Relaxed structures from a DFT study of a Ge dangling bond (backed by three Ge) near the interface of HfO2 on Ge(001)

They can include metastable forms and reference structures, such as a clean host or a free molecule. Learned potentials proposed many of the starting structures, and made any amorphous part.

A reaction's end (Ge88H5Hf37O86, net moment 1 μB), relaxed in r2SCAN:
216
Lattice="11.3521 0 0 0 11.3521 0 -0.0988 -0.4446 27.7928" pbc="T T T"
Ge 5.859 7.921 0.492
Ge 11.148 8.695 0.48
Ge 0.325 2.353 0.551
Ge 5.131 3.177 0.57
Ge 3.28 4.949 0.598
Ge 8.154 5.512 0.59
Ge 8.846 11.188 0.714
Ge 2.643 11.339 0.659
Ge 9.849 6.987 1.714
Ge 7.089 9.741 1.721
Ge 4.233 1.34 1.913
Ge 1.451 4.054 1.929
Ge 4.184 6.854 1.909
Ge 6.923 4.019 2.032
Ge 1.313 9.838 2.027
Ge 10.081 1.325 2.134
Ge 11.304 5.564 3.178
Ge 5.684 11.194 3.199
Ge 2.796 8.361 3.291
Ge 8.498 8.383 3.259
Ge 2.797 2.654 3.429
Ge 8.493 2.707 3.379
Ge 5.626 5.561 3.436
Ge 0.033 11.214 3.561
Ge 7.076 1.225 4.714
Ge 9.925 4.193 4.725
Ge 1.371 6.934 4.684
Ge 4.258 9.811 4.687
Ge 4.216 4.106 4.797
Ge 7.091 7.012 4.758
Ge 9.873 9.766 4.785
Ge 1.446 1.297 4.916
Ge 5.682 2.685 6.14
Ge 2.795 5.557 6.143
Ge -0.016 8.354 6.139
Ge -0.017 2.773 6.198
Ge 8.517 5.606 6.168
Ge 5.669 8.429 6.16
Ge 2.896 11.208 6.218
Ge 8.485 11.219 6.171
Ge 7.087 4.145 7.542
Ge 4.216 6.993 7.542
Ge 4.306 1.308 7.623
Ge 9.899 1.319 7.571
Ge 1.417 4.185 7.614
Ge 9.937 6.998 7.62
Ge 1.408 9.781 7.554
Ge 7.094 9.834 7.606
Ge -0.007 -0.121 8.946
Ge 5.649 5.576 8.943
Ge 5.724 -0.098 9.038
Ge 2.868 2.763 8.996
Ge 8.518 2.777 8.984
Ge 0.012 5.601 9.031
Ge 2.81 8.387 8.99
Ge 8.541 8.458 9.028
Ge 1.414 1.311 10.32
Ge 7.072 7.011 10.339
Ge 7.146 1.359 10.426
Ge 4.256 4.213 10.446
Ge 9.964 4.168 10.416
Ge 4.251 9.814 10.357
Ge 1.386 7.038 10.48
Ge 9.972 9.88 10.49
Ge 2.841 -0.086 11.706
Ge 8.545 5.675 11.743
Ge 0.041 2.694 11.781
Ge 5.709 2.769 11.812
Ge 5.642 8.391 11.77
Ge 8.62 0.039 11.895
Ge 2.765 5.589 11.882
Ge 0.035 8.486 11.977
Ge 4.176 1.372 13.118
Ge 7.293 4.109 13.133
Ge 7.066 9.939 13.07
Ge 1.335 4.142 13.262
Ge 4.199 7.006 13.264
Ge 9.921 7.018 13.336
Ge 1.538 9.97 13.316
Ge 10.101 1.382 13.422
Ge 5.916 5.674 14.296
Ge 5.528 -0.123 14.428
Ge 10.845 5.111 14.51
Ge 8.228 8.4 14.527
Ge 2.703 2.615 14.619
Ge 9.14 3.321 14.59
O 6.8 7.261 14.695
Ge 3.212 8.792 14.651
Ge 0.418 0.195 14.875
O 4.389 10.083 15.252
H 6.312 0.555 15.564
O 1.632 1.425 15.563
O 3.843 3.235 15.738
H -0.051 5.371 15.932
O 5.885 5.271 16.024
O 2.581 8.553 16.249
O 8.053 8.879 16.243
O 8.716 3.066 16.294
O 3.036 5.81 16.274
O 11.023 10.827 16.255
O 8.492 6 16.651
Hf 6.615 7.172 16.843
O -0.039 7.975 17.026
O 5.018 8.177 17.157
O 4.318 0.66 17.418
Hf 7.509 4.232 17.444
Hf 4.038 4.503 17.376
Hf 1.841 6.962 17.412
O 8.049 0.589 17.519
O 5.793 3.111 17.499
Hf 4.064 9.89 17.583
O 2.108 10.674 17.576
O 2.295 3.337 17.881
O 0.27 5.682 17.852
Hf 2.376 1.289 17.953
Hf 0.287 9.776 17.969
Hf 6.204 1.226 18.058
Hf 8.124 9.915 18.126
Hf 9.849 6.775 18.162
O 6.128 10.375 18.237
O 5.828 5.719 18.345
O 7.648 7.795 18.511
O 0.457 1.299 18.631
Hf 9.706 1.603 18.571
O 9.904 10.902 18.666
O 2.823 5.668 18.799
O 10.456 3.545 18.911
O 8.301 5.318 18.939
O 1.888 8.377 18.881
O 8.009 2.779 18.974
O 9.953 8.635 19.031
Hf 0.979 4.259 19.138
O 4.002 9.929 19.6
O 2.812 1.095 19.91
O 4.201 3.716 19.892
Hf 6.785 6.521 19.919
O 5.773 1.015 19.96
O 0.588 10.309 20.027
O 10.239 6.144 20.071
O 7.875 10.249 20.167
Hf 9.13 4.16 20.43
O 5.991 8.236 20.544
O 10.011 1.462 20.635
O 1.188 2.931 20.714
Hf 2.423 9.147 20.74
Hf 9.815 9.945 20.704
Hf 5.788 10.301 20.668
Hf 3.408 5.419 20.792
Hf 0.878 0.923 20.879
O 1.295 5.434 20.874
Hf 4.416 2.104 21.015
O 7.869 5.542 21.307
O 3.32 7.38 21.261
O 5.363 5.821 21.414
O 9.387 8.339 21.837
O 10.488 4.389 21.911
Hf 10.895 6.617 21.914
O 8.129 3.142 22.026
O 0.772 8.308 21.963
O 4.116 9.578 22.052
O 1.905 10.859 22.094
O 5.302 0.328 22.304
O 10.683 10.951 22.28
Hf 5.067 7.79 22.38
O 3.103 1.805 22.514
O 5.327 3.199 22.542
Hf 1.01 3.944 22.502
O 3.038 4.426 22.514
O 8.045 0.351 22.597
Hf 9.419 1.681 22.664
Hf 6.764 4.562 22.698
O 6.67 9.289 22.756
O 0.257 1.93 22.961
O 6.696 6.751 23.343
Hf 3.523 -0.066 23.44
O 9.509 6.405 23.432
Hf 0.567 9.736 23.413
O 0.769 5.825 23.455
Hf 8.322 8.156 23.647
Hf 6.629 -0.286 23.854
Hf 3.725 3.182 24.048
O 2.417 9.66 24.224
O 4.521 7.457 24.308
O 10.285 8.905 24.396
H 4.868 1.682 24.488
O 9.649 3.399 24.523
O 1.617 3.601 24.56
O 7.31 4.639 24.632
O 9.669 0.941 24.684
O 4.871 10.397 24.744
O 2.579 1.213 24.878
O 4.737 4.705 24.906
O 7.98 9.888 24.887
Hf 0.69 1.668 24.962
H 6.216 1.974 25.03
O 0.327 -0.367 25.112
O 7.097 1.534 25.112
Hf 9.249 5.401 25.108
Hf 5.99 6.276 25.257
Hf 1.379 5.668 25.398
O 8.035 7.041 25.48
Hf 3.587 8.793 25.602
Hf 9.772 10.451 25.607
O 2.142 7.42 25.817
Hf 8.823 2.317 25.955
O 10.943 5.702 26.13
O 10.913 2.254 26.719
O 5.2 7.766 26.652
O 2.486 4.723 26.835
O 8.685 0.409 27.047
O 8.615 4.119 26.985
H 0.443 7.89 26.997
O 3.28 9.886 27.263
O 6.695 6.024 27.638
O 9.918 9.589 27.608
O 1.41 0.734 27.706

A reaction's end (Ge88H5Hf37O86, net moment 1 μB), relaxed in r2SCAN:
216
Lattice="11.3521 0 0 0 11.3521 0 -0.0988 -0.4446 27.7928" pbc="T T T"
Ge 0.287 2.393 0.495
Ge 8.111 5.508 0.546
Ge 5.832 7.918 0.487
Ge 11.099 8.69 0.48
Ge 2.594 0.054 0.582
Ge 3.232 4.976 0.642
Ge 5.03 3.225 0.673
Ge 8.816 11.174 0.714
Ge 9.793 6.983 1.708
Ge 7.052 9.737 1.725
Ge 4.155 1.345 1.929
Ge 1.404 4.061 1.939
Ge 4.162 6.864 1.922
Ge 6.888 4.056 2.028
Ge 1.276 9.88 1.973
Ge 10.064 1.329 2.101
Ge 11.263 5.582 3.176
Ge 2.769 8.405 3.249
Ge 5.646 11.205 3.191
Ge 8.469 2.722 3.344
Ge 8.463 8.389 3.261
Ge 2.746 2.657 3.445
Ge 5.612 5.584 3.444
Ge 0.015 11.232 3.543
Ge 7.052 1.24 4.696
Ge 9.889 4.198 4.712
Ge 1.347 6.966 4.658
Ge 4.223 9.819 4.677
Ge 4.188 4.125 4.791
Ge 7.065 7.026 4.771
Ge 9.853 9.78 4.771
Ge 1.409 1.303 4.928
Ge 5.668 2.707 6.127
Ge 2.775 5.589 6.126
Ge 11.326 8.379 6.127
Ge 11.307 2.793 6.193
Ge 8.504 5.619 6.164
Ge 5.646 8.455 6.153
Ge 2.882 11.226 6.213
Ge 8.469 11.243 6.154
Ge 7.074 4.163 7.542
Ge 4.202 7.012 7.538
Ge 4.295 1.324 7.613
Ge 9.882 1.335 7.57
Ge 1.402 4.206 7.599
Ge 9.93 7.013 7.609
Ge 1.397 9.799 7.553
Ge 7.079 9.855 7.594
Ge -0.009 -0.093 8.94
Ge 5.647 5.604 8.938
Ge 5.722 -0.071 9.027
Ge 2.871 2.796 8.976
Ge 8.511 2.799 8.984
Ge 0.013 5.625 9.021
Ge 2.805 8.409 8.989
Ge 8.545 8.488 9.008
Ge 1.421 1.338 10.31
Ge 7.081 7.037 10.33
Ge 7.14 1.378 10.425
Ge 4.258 4.233 10.441
Ge 9.97 4.187 10.411
Ge 4.252 9.837 10.353
Ge 1.385 7.055 10.479
Ge 9.973 9.9 10.482
Ge 2.848 -0.057 11.702
Ge 8.56 5.704 11.732
Ge 0.059 2.72 11.777
Ge 5.72 2.797 11.81
Ge 5.66 8.425 11.761
Ge 8.633 0.068 11.883
Ge 2.783 5.62 11.873
Ge 0.05 8.519 11.966
Ge 4.187 1.394 13.118
Ge 7.319 4.126 13.129
Ge 7.079 9.974 13.071
Ge 1.356 4.169 13.257
Ge 4.221 7.034 13.253
Ge 9.937 7.048 13.322
Ge 1.551 9.995 13.32
Ge 10.114 1.403 13.419
Ge 5.947 5.701 14.278
Ge 5.547 -0.089 14.434
Ge 10.866 5.143 14.494
Ge 8.256 8.439 14.519
Ge 2.717 2.634 14.62
Ge 9.171 3.344 14.588
Ge 3.242 8.823 14.641
O 6.832 7.284 14.704
Ge 0.431 0.223 14.874
O 4.424 10.105 15.278
H 6.321 0.594 15.578
O 1.654 1.445 15.597
O 3.839 3.2 15.794
H -0.017 5.415 15.908
O 5.914 5.279 16.015
O 2.621 8.556 16.25
O 8.756 3.069 16.304
O 3.061 5.801 16.269
O 8.068 8.889 16.256
O 11.039 10.857 16.269
O 8.52 6.003 16.657
Hf 6.646 7.179 16.832
O -0.012 7.967 17.01
O 5.047 8.171 17.183
O 4.348 0.654 17.429
Hf 7.534 4.234 17.423
Hf 4.068 4.512 17.368
Hf 1.867 6.959 17.394
O 8.074 0.579 17.512
O 5.817 3.11 17.505
Hf 4.079 9.88 17.567
O 2.127 10.677 17.575
Hf 2.414 1.302 17.89
O 2.323 3.349 17.93
O 0.305 5.686 17.873
Hf 0.306 9.772 17.939
Hf 6.235 1.228 18.052
Hf 8.153 9.911 18.117
Hf 9.875 6.758 18.157
O 5.846 5.709 18.343
O 6.158 10.367 18.28
O 7.679 7.784 18.517
Hf 9.726 1.607 18.555
O 0.498 1.295 18.65
O 9.925 10.907 18.684
O 2.858 5.676 18.809
O 10.48 3.545 18.896
O 8.323 5.3 18.934
O 1.918 8.366 18.865
O 8.032 2.763 18.968
O 9.981 8.625 19.011
Hf 0.988 4.258 19.155
O 4.015 9.932 19.594
O 2.848 1.118 19.883
Hf 6.807 6.508 19.904
O 5.802 1.016 19.958
O 4.248 3.727 19.958
O 0.613 10.283 19.997
O 10.26 6.123 20.08
O 7.912 10.226 20.175
Hf 9.139 4.134 20.425
O 5.995 8.224 20.518
O 10.052 1.534 20.637
Hf 5.829 10.29 20.625
Hf 2.435 9.137 20.703
Hf 9.848 9.91 20.686
Hf 0.894 0.919 20.804
O 1.21 2.925 20.756
Hf 3.41 5.432 20.791
O 1.308 5.426 20.894
Hf 4.423 2.078 20.999
O 7.886 5.538 21.3
O 3.337 7.383 21.265
O 5.373 5.807 21.432
O 9.417 8.317 21.835
O 10.493 4.339 21.925
Hf 10.919 6.602 21.918
O 8.116 3.143 22.005
O 0.778 8.313 21.958
O 4.142 9.58 22.036
O 1.915 10.851 22.036
O 10.697 10.982 22.237
O 5.325 0.345 22.306
Hf 5.101 7.785 22.364
O 3.129 1.783 22.517
Hf 0.999 3.916 22.543
O 3.037 4.448 22.549
O 8.035 0.429 22.561
O 5.335 3.146 22.65
Hf 9.466 1.721 22.687
Hf 6.78 4.556 22.692
O 6.703 9.284 22.718
O 0.301 1.938 23.137
Hf 3.558 -0.124 23.326
O 6.716 6.764 23.336
O 9.528 6.378 23.433
Hf 0.569 9.767 23.378
O 0.776 5.805 23.461
Hf 8.35 8.123 23.639
Hf 6.7 -0.315 23.815
Hf 3.752 3.272 24.01
O 2.417 9.702 24.208
O 4.546 7.501 24.292
O 10.325 8.927 24.382
O 9.507 3.35 24.452
O 1.68 3.629 24.596
O 7.264 4.665 24.624
O 9.483 0.867 24.653
O 4.893 10.487 24.711
O 2.937 1.367 24.921
O 4.705 4.751 24.945
O 7.994 9.83 24.881
O 0.336 -0.278 25.064
Hf 0.97 1.659 25.094
Hf 9.231 5.36 25.106
O 6.904 1.479 25.163
Hf 5.995 6.304 25.267
Hf 1.385 5.689 25.418
O 8.06 7.024 25.474
Hf 3.591 8.817 25.59
Hf 9.771 10.455 25.595
H 6.182 1.491 25.807
O 2.155 7.452 25.795
Hf 8.784 2.264 25.928
O 10.931 5.661 26.107
O 10.894 2.267 26.63
O 5.191 7.81 26.643
O 2.447 4.76 26.869
O 8.643 0.399 27.041
H 5.341 2.44 27.022
O 8.581 4.086 26.953
H 0.368 7.865 26.992
O 3.259 9.963 27.195
O 1.44 0.86 27.536
O 6.653 6.021 27.575
O 9.89 9.593 27.582

A reaction's end (Ge88H5Hf37O86, net moment 1 μB), relaxed in r2SCAN:
216
Lattice="11.3521 0 0 0 11.3521 0 -0.0988 -0.4446 27.7928" pbc="T T T"
Ge 11.112 8.749 0.449
Ge 0.324 2.451 0.496
H 7.785 2.678 0.524
Ge 8.21 5.547 0.471
Ge 5.875 7.963 0.491
Ge 2.654 0.068 0.597
Ge 4.957 3.257 0.615
Ge 3.229 5.061 0.708
Ge 8.813 11.265 0.676
Ge 7.156 3.688 1.589
Ge 9.829 7.028 1.698
Ge 7.085 9.793 1.717
Ge 4.174 1.381 1.95
Ge 1.421 4.087 1.98
Ge 4.227 6.91 1.957
Ge 1.312 9.893 1.96
Ge 10.101 1.361 2.101
Ge 11.271 5.608 3.186
Ge 5.668 11.235 3.196
Ge 2.789 8.428 3.274
Ge 8.481 8.418 3.253
Ge 8.51 2.717 3.394
Ge 5.659 5.572 3.419
Ge 2.756 2.669 3.469
Ge 0.032 11.232 3.526
Ge 7.072 1.246 4.718
Ge 9.897 4.234 4.736
Ge 1.366 6.977 4.664
Ge 4.242 9.851 4.688
Ge 4.232 4.127 4.777
Ge 7.082 7.027 4.753
Ge 9.873 9.79 4.771
Ge 1.405 1.306 4.93
Ge 5.67 2.697 6.147
Ge 2.789 5.586 6.124
Ge 11.324 8.373 6.14
Ge 11.297 2.787 6.203
Ge 8.494 5.632 6.186
Ge 5.641 8.446 6.155
Ge 2.869 11.225 6.229
Ge 8.474 11.229 6.173
Ge 4.199 7.006 7.547
Ge 4.286 1.316 7.624
Ge 9.876 1.328 7.585
Ge 1.407 4.194 7.596
Ge 7.073 4.154 7.552
Ge 9.929 7.008 7.624
Ge 1.391 9.788 7.566
Ge 7.075 9.838 7.606
Ge 5.624 5.574 8.947
Ge -0.028 -0.119 8.959
Ge 5.688 -0.102 9.041
Ge 2.841 2.762 8.994
Ge 8.492 2.776 9.005
Ge -0.005 5.593 9.029
Ge 2.783 8.389 9.008
Ge 8.522 8.459 9.027
Ge 1.397 1.308 10.337
Ge 7.058 7.001 10.334
Ge 7.107 1.348 10.429
Ge 4.228 4.202 10.447
Ge 9.959 4.154 10.432
Ge 4.217 9.816 10.383
Ge 1.358 7.022 10.486
Ge 9.948 9.871 10.493
Ge 8.528 5.662 11.744
Ge 2.796 -0.091 11.754
Ge 0.028 2.671 11.82
Ge 5.672 2.754 11.823
Ge 5.622 8.372 11.762
Ge 8.58 0.021 11.886
Ge 2.737 5.566 11.885
Ge -0.001 8.459 11.983
Ge 7.277 4.087 13.123
Ge 7.047 9.906 13.062
Ge 4.153 1.363 13.166
Ge 4.188 6.973 13.243
Ge 1.318 4.135 13.306
Ge 1.478 9.93 13.348
Ge 10.046 1.339 13.426
Ge 9.89 6.992 13.353
Ge 5.898 5.637 14.295
Ge 5.515 -0.168 14.43
Ge 10.808 5.088 14.542
Ge 8.188 8.364 14.536
Ge 9.11 3.289 14.593
Ge 3.191 8.744 14.628
Ge 2.624 2.551 14.682
O 6.761 7.224 14.687
Ge 0.274 0.095 14.922
O 4.386 10.016 15.228
O 1.487 1.356 15.537
H 6.327 0.494 15.557
O 5.853 5.194 16.008
H 11.257 5.331 15.97
O 3.566 2.881 16.091
O 2.59 8.475 16.227
O 7.985 8.824 16.239
O 8.69 3.015 16.293
O 3.009 5.654 16.34
O 10.883 10.812 16.353
O 8.463 5.943 16.645
Hf 6.57 7.121 16.844
O 0.02 7.918 16.996
O 4.955 8.079 17.178
O 4.325 0.564 17.344
Hf 1.831 6.916 17.417
O 8.089 0.505 17.491
O 5.769 3.035 17.509
Hf 7.48 4.183 17.452
Hf 3.983 4.418 17.529
O 2.08 10.659 17.53
Hf 4.025 9.827 17.554
Hf 2.422 1.313 17.75
O 0.257 5.646 17.89
Hf 6.213 1.117 17.98
Hf 0.247 9.717 18.042
O 2.208 3.342 18.092
Hf 9.825 6.72 18.157
Hf 8.166 9.831 18.152
O 6.104 10.297 18.178
O 5.818 5.634 18.347
Hf 9.732 1.554 18.519
O 7.587 7.723 18.509
O 0.491 1.225 18.587
O 9.848 8.623 18.787
O 8.306 5.262 18.94
O 2.802 5.683 18.882
O 1.862 8.338 18.884
O 9.853 10.904 18.877
O 8.023 2.713 18.961
O 10.45 3.487 18.955
Hf 0.9 4.281 19.27
O 3.957 9.904 19.567
O 2.88 1.14 19.775
O 5.743 0.983 19.876
O 4.246 3.769 19.897
Hf 6.764 6.46 19.914
O 0.62 10.244 20.044
O 10.232 6.146 20.139
O 7.735 10.211 20.13
Hf 9.06 4.048 20.445
O 5.955 8.186 20.5
O 10.071 1.399 20.625
Hf 5.739 10.268 20.595
Hf 0.981 0.878 20.694
Hf 2.418 9.129 20.731
O 1.244 2.903 20.813
Hf 3.39 5.449 20.845
Hf 4.425 2.102 20.93
O 1.24 5.46 20.989
Hf 9.553 10.439 20.981
O 7.855 5.477 21.302
O 3.345 7.381 21.309
O 5.359 5.795 21.457
O 10.438 3.973 21.915
Hf 10.965 6.761 21.907
O 9.529 8.604 21.874
O 8.043 3.044 22.01
O 4.178 9.59 22.029
O 2.021 10.863 21.992
O 0.9 8.326 22.087
O 5.424 0.374 22.25
O 10.914 -0.144 22.361
O 8.364 0.196 22.388
Hf 5.147 7.794 22.381
O 3.187 1.783 22.488
O 5.322 3.167 22.573
Hf 0.999 3.92 22.609
O 3.028 4.445 22.561
Hf 6.775 4.527 22.719
O 6.737 9.28 22.695
Hf 9.635 1.869 22.758
Hf 3.644 -0.089 23.306
O 0.35 2.057 23.348
O 9.513 6.454 23.311
O 6.75 6.77 23.329
Hf 0.629 9.859 23.422
O 0.642 5.764 23.492
Hf 8.368 8.214 23.605
Hf 6.797 -0.175 23.768
Hf 3.813 3.264 24.012
O 4.588 7.521 24.312
O 2.474 9.837 24.258
O 9.501 3.391 24.415
O 10.379 9.005 24.406
O 9.491 0.943 24.646
O 7.319 4.675 24.638
O 5.01 10.482 24.643
O 1.801 3.71 24.675
O 3.045 1.416 24.924
O 6.931 1.584 24.862
O 4.784 4.766 24.903
O 8.024 9.9 24.853
Hf 9.318 5.401 25.03
O 0.379 -0.205 25.14
Hf 1.068 1.714 25.211
Hf 6.066 6.333 25.256
Hf 1.415 5.754 25.423
O 8.115 7.052 25.438
Hf 3.668 8.879 25.565
Hf 9.795 10.545 25.584
O 2.182 7.539 25.708
Hf 8.487 2.31 25.782
O 10.963 5.773 26.111
O 11.01 2.363 26.657
O 5.233 7.834 26.653
O 8.665 4.233 26.832
O 8.627 0.439 26.984
H 5.188 2.376 26.97
O 2.448 4.953 26.964
H 0.381 7.948 26.953
O 3.343 9.983 27.224
O 1.523 0.91 27.596
O 6.712 6.078 27.617
O 9.907 9.666 27.597

A reaction's end (Ge88H5Hf37O86, net moment 1 μB), relaxed in r2SCAN:
216
Lattice="11.3521 0 0 0 11.3521 0 -0.0988 -0.4446 27.7928" pbc="T T T"
Ge 11.084 8.805 0.443
Ge 0.362 2.483 0.472
Ge 8.175 5.522 0.522
Ge 5.885 7.971 0.489
Ge 8.773 -0.009 0.648
Ge 2.687 0.078 0.596
Ge 3.224 5.117 0.744
Ge 4.995 3.326 0.761
Ge 9.815 7.05 1.681
Ge 7.082 9.824 1.71
Ge 4.193 1.391 1.982
Ge 1.408 4.121 1.982
Ge 4.218 6.974 1.974
Ge 1.302 9.936 1.956
Ge 10.082 1.43 2.053
Ge 6.922 4.119 2.051
Ge 11.256 5.64 3.189
Ge 8.48 8.447 3.246
Ge 5.669 11.241 3.222
Ge 2.77 8.468 3.283
Ge 8.492 2.775 3.362
Ge 2.755 2.707 3.472
Ge 5.641 5.641 3.473
Ge 0.002 11.292 3.501
Ge 7.08 1.281 4.708
Ge 9.892 4.254 4.74
Ge 1.356 7.002 4.671
Ge 4.228 9.876 4.709
Ge 4.209 4.165 4.804
Ge 7.084 7.092 4.785
Ge 9.868 9.827 4.761
Ge 1.387 1.341 4.926
Ge 5.668 2.724 6.142
Ge 2.771 5.607 6.141
Ge 11.315 8.405 6.134
Ge 2.85 -0.095 6.228
Ge 8.468 -0.094 6.17
Ge 11.288 2.816 6.212
Ge 8.486 5.654 6.187
Ge 5.634 8.479 6.178
Ge 4.277 1.343 7.62
Ge 9.867 1.351 7.59
Ge 1.394 4.219 7.611
Ge 7.065 4.176 7.558
Ge 4.189 7.027 7.559
Ge 9.92 7.034 7.621
Ge 1.38 9.813 7.569
Ge 7.066 9.873 7.612
Ge 5.677 -0.075 9.043
Ge 11.312 -0.099 8.963
Ge 2.836 2.783 8.997
Ge 8.482 2.795 9.01
Ge -0.02 5.616 9.033
Ge 5.613 5.589 8.955
Ge 2.772 8.409 9.01
Ge 8.51 8.479 9.026
Ge 1.39 1.326 10.337
Ge 7.052 7.015 10.337
Ge 7.095 1.366 10.435
Ge 9.948 4.173 10.437
Ge 4.21 9.833 10.383
Ge 4.222 4.214 10.456
Ge 1.348 7.038 10.489
Ge 9.937 9.887 10.495
Ge 2.787 -0.08 11.751
Ge 0.021 2.687 11.82
Ge 5.666 2.766 11.835
Ge 8.515 5.67 11.752
Ge 5.613 8.384 11.761
Ge 8.566 0.032 11.889
Ge 2.725 5.577 11.885
Ge -0.015 8.47 11.982
Ge 7.273 4.092 13.142
Ge 7.039 9.909 13.069
Ge 4.145 1.366 13.169
Ge 4.181 6.976 13.238
Ge 1.312 4.146 13.313
Ge 1.471 9.934 13.34
Ge 10.038 1.348 13.421
Ge 9.882 6.999 13.355
Ge 5.882 5.638 14.302
Ge 5.496 -0.176 14.432
Ge 10.802 5.098 14.55
Ge 8.178 8.36 14.54
Ge 9.114 3.29 14.609
Ge 3.173 8.735 14.623
Ge 2.615 2.55 14.681
O 6.752 7.22 14.701
Ge 0.264 0.091 14.905
O 4.375 9.998 15.229
O 1.476 1.35 15.529
H 6.312 0.483 15.56
O 5.829 5.192 16.016
H 11.25 5.352 15.976
O 3.545 2.854 16.109
O 2.569 8.459 16.223
O 7.988 8.805 16.25
O 8.711 2.998 16.315
O 2.987 5.635 16.345
O 10.877 10.798 16.333
O 8.45 5.921 16.661
Hf 6.564 7.105 16.855
O -0.014 7.913 17.019
O 4.941 8.056 17.186
O 4.314 0.53 17.322
Hf 1.815 6.899 17.422
O 8.069 0.487 17.477
O 5.771 3.019 17.495
Hf 7.485 4.168 17.464
Hf 3.976 4.406 17.533
Hf 3.998 9.8 17.547
O 2.066 10.647 17.528
Hf 2.416 1.31 17.72
Hf 6.195 1.095 17.945
O 0.244 5.643 17.912
Hf 0.237 9.713 18.034
O 2.193 3.334 18.097
Hf 8.159 9.815 18.149
Hf 9.812 6.721 18.191
O 6.095 10.265 18.198
O 5.823 5.614 18.358
Hf 9.725 1.547 18.494
O 7.599 7.697 18.517
O 0.494 1.206 18.571
O 9.854 10.893 18.821
O 2.798 5.678 18.882
O 1.857 8.329 18.885
O 9.849 8.617 18.864
O 8.028 2.7 18.968
O 10.451 3.468 18.955
O 8.309 5.244 18.96
Hf 0.892 4.269 19.283
O 3.94 9.884 19.559
O 2.884 1.125 19.746
O 5.749 0.969 19.843
O 4.246 3.756 19.863
Hf 6.771 6.425 19.929
O 0.571 10.216 20.056
O 7.755 10.183 20.127
O 10.228 6.124 20.162
Hf 9.061 4.018 20.456
O 5.96 8.155 20.498
Hf 5.739 10.231 20.544
O 10.086 1.365 20.596
Hf 0.996 0.862 20.665
Hf 2.419 9.094 20.741
O 1.258 2.882 20.815
Hf 3.4 5.429 20.839
Hf 4.436 2.085 20.892
Hf 9.609 10.363 20.931
O 1.246 5.449 20.999
O 7.849 5.429 21.329
O 3.351 7.355 21.318
O 5.365 5.773 21.466
O 10.459 3.935 21.897
Hf 10.976 6.743 21.923
O 9.552 8.554 21.889
O 8.072 3.003 22.036
O 4.195 9.548 22.021
O 2.035 10.838 21.97
O 0.908 8.312 22.109
O 5.445 0.32 22.195
O 10.924 -0.157 22.347
O 8.404 0.126 22.354
Hf 5.168 7.753 22.393
O 3.223 1.748 22.467
O 5.343 3.144 22.514
O 3.037 4.404 22.537
Hf 1.008 3.902 22.618
Hf 9.677 1.813 22.718
O 6.769 9.197 22.712
Hf 6.794 4.48 22.766
Hf 3.669 -0.123 23.278
O 0.379 2.034 23.35
O 9.54 6.428 23.35
O 6.77 6.69 23.367
Hf 0.631 9.86 23.434
O 0.656 5.741 23.51
Hf 8.397 8.19 23.635
Hf 6.828 -0.223 23.689
Hf 3.841 3.219 23.973
O 4.606 7.492 24.323
O 2.478 9.844 24.262
O 9.592 3.426 24.41
O 10.372 9.026 24.42
O 9.451 0.966 24.619
O 6.9 1.597 24.641
O 5.027 10.449 24.614
O 1.85 3.697 24.67
O 7.39 4.562 24.719
O 4.868 4.717 24.823
O 3.1 1.402 24.91
O 8.022 9.892 24.865
O 0.366 -0.189 25.136
Hf 9.37 5.393 25.071
Hf 1.119 1.711 25.213
Hf 6.085 6.3 25.284
Hf 1.451 5.745 25.434
O 8.129 7.018 25.462
Hf 8.4 2.397 25.645
Hf 3.69 8.88 25.558
Hf 9.775 10.592 25.581
O 2.197 7.538 25.696
O 11.007 5.76 26.154
H 6.406 1.999 26.438
O 11.112 2.419 26.629
O 5.247 7.826 26.645
O 8.67 4.14 26.946
O 2.543 4.968 26.949
H 0.33 8.006 26.933
O 8.582 0.541 26.965
H 6.593 2.351 27.097
O 3.371 9.984 27.223
O 1.556 0.915 27.593
O 6.696 6.059 27.609
O 9.88 9.737 27.591
